Relaxed crystal structures

LiAgIn2Se4 (P2221), relaxed in r2SCAN+rVV10:
{"group": "P222_1", "cell": {"a": 11.73, "b": 6.024, "c": 6.064}, "sites": [["Ag", "2a", 0.8685, 0, 0], ["Li", "2b", 0.6215, 0.5, 0], ["In", "2b", 0.1261, 0.5, 0], ["In", "2a", 0.3774, 0, 0], ["Se", "2c", 0, 0.2509, 0.25], ["Se", "2d", 0.5, 0.255, 0.25], ["Se", "4e", 0.2565, 0.2586, 0.7506]]}

LiAgIn2Se4 (Pmn21), relaxed in r2SCAN+rVV10:
{"group": "Pmn2_1", "cell": {"a": 8.296, "b": 7.407, "c": 6.937}, "sites": [["In", "4b", 0.2497, 0.3401, 0], ["Ag", "2a", 0, 0.8316, 0.0116], ["Li", "2a", 0, 0.1711, 0.5044], ["Se", "4b", 0.2417, 0.3322, 0.3745], ["Se", "2a", 0, 0.8456, 0.3897], ["Se", "2a", 0, 0.1666, 0.8687]]}
